Relaxed surfaces of WSb6I2Rb2O24 (P-3m1)

Miller indices refer to the conventional cell with roughly a = 7.2 Å, c = 11.2 Å. A slab's termination, or an adsorbate's site, needn't be the most stable one. Unless it was free, the lattice is the bulk crystal's, which may come from another functional.

A (0001) slab (2 I, 24 O, 2 Rb, 6 Sb and 1 W atoms), relaxed in r2SCAN+rVV10:
35
Lattice="7.1732 0 0 -3.5866 6.2122 0 0 0 27.6187" pbc="T T F"
I 3.587 2.071 7.934
O 2.153 1.243 8.654
O 5.02 1.243 8.654
O 3.587 3.726 8.654
O 0 1.649 10.329
O -2.159 5.388 10.329
O 2.159 5.388 10.329
Sb 1.756 1.014 10.833
Sb 5.417 1.014 10.833
Sb 3.587 4.184 10.833
O 3.587 0.445 11.05
O 2.179 2.884 11.05
O 4.994 2.884 11.05
Rb 0 4.141 12.563
O 1.358 0.784 12.726
O 5.816 0.784 12.726
O 3.587 4.645 12.726
W 0 0 13.809
O 0 1.568 14.892
O -2.229 5.428 14.892
O 2.229 5.428 14.892
Rb 3.587 2.071 15.056
O -1.408 3.329 16.569
O 1.408 3.329 16.569
O 0 5.767 16.569
Sb 0 2.028 16.786
Sb -1.83 5.198 16.786
Sb 1.83 5.198 16.786
O 1.428 0.824 17.29
O 5.745 0.824 17.29
O 3.587 4.563 17.29
O 0 2.486 18.964
O -1.434 4.969 18.964
O 1.434 4.969 18.964
I 0 4.141 19.684

A (0001) slab (4 I, 48 O, 4 Rb, 12 Sb and 2 W atoms), relaxed in r2SCAN+rVV10 with the first 38 atoms held:
70
Lattice="7.1732 0 0 -3.5866 6.2122 0 0 0 38.7914" pbc="T T F"
Rb 0 4.141 12.887
W 0 0 13.809
Rb 3.587 2.071 14.732
O 0 1.559 14.884
O -2.236 5.432 14.884
O 2.236 5.432 14.884
O -1.423 3.32 16.482
O 1.423 3.32 16.482
O 0 5.785 16.482
Sb 0 2.043 16.769
Sb -1.817 5.19 16.769
Sb 1.817 5.19 16.769
O 1.431 0.826 17.245
O 5.742 0.826 17.245
O 3.587 4.56 17.245
O 0 2.561 18.816
O -1.368 4.931 18.816
O 1.368 4.931 18.816
I 3.587 2.071 19.123
I 0 4.141 19.669
O 2.218 1.281 19.975
O 4.955 1.281 19.975
O 3.587 3.651 19.975
O 0 1.652 21.546
O -2.156 5.386 21.546
O 2.156 5.386 21.546
Sb 1.77 1.022 22.023
Sb 5.404 1.022 22.023
Sb 3.587 4.169 22.023
O 3.587 0.427 22.309
O 2.163 2.892 22.309
O 5.01 2.892 22.309
O 1.351 0.78 23.907
O 5.823 0.78 23.907
O 3.587 4.653 23.907
Rb 0 4.141 24.06
W 0 0 24.982
Rb 3.587 2.071 25.904
I 3.587 2.071 7.937
O 2.155 1.244 8.66
O 5.018 1.244 8.66
O 3.587 3.724 8.66
O 0 1.645 10.329
O -2.162 5.39 10.329
O 2.162 5.39 10.329
Sb 1.756 1.014 10.834
Sb 5.417 1.014 10.834
Sb 3.587 4.184 10.834
O 3.587 0.445 11.08
O 2.178 2.884 11.08
O 4.995 2.884 11.08
O 1.361 0.786 12.731
O 5.812 0.786 12.731
O 3.587 4.64 12.731
O 0 1.572 26.06
O -2.225 5.426 26.06
O 2.225 5.426 26.06
O -1.408 3.328 27.712
O 1.408 3.328 27.712
O 0 5.768 27.712
Sb 0 2.028 27.957
Sb -1.83 5.198 27.957
Sb 1.83 5.198 27.957
O 1.424 0.822 28.463
O 5.749 0.822 28.463
O 3.587 4.567 28.463
O 0 2.489 30.131
O -1.431 4.968 30.131
O 1.431 4.968 30.131
I 0 4.141 30.855
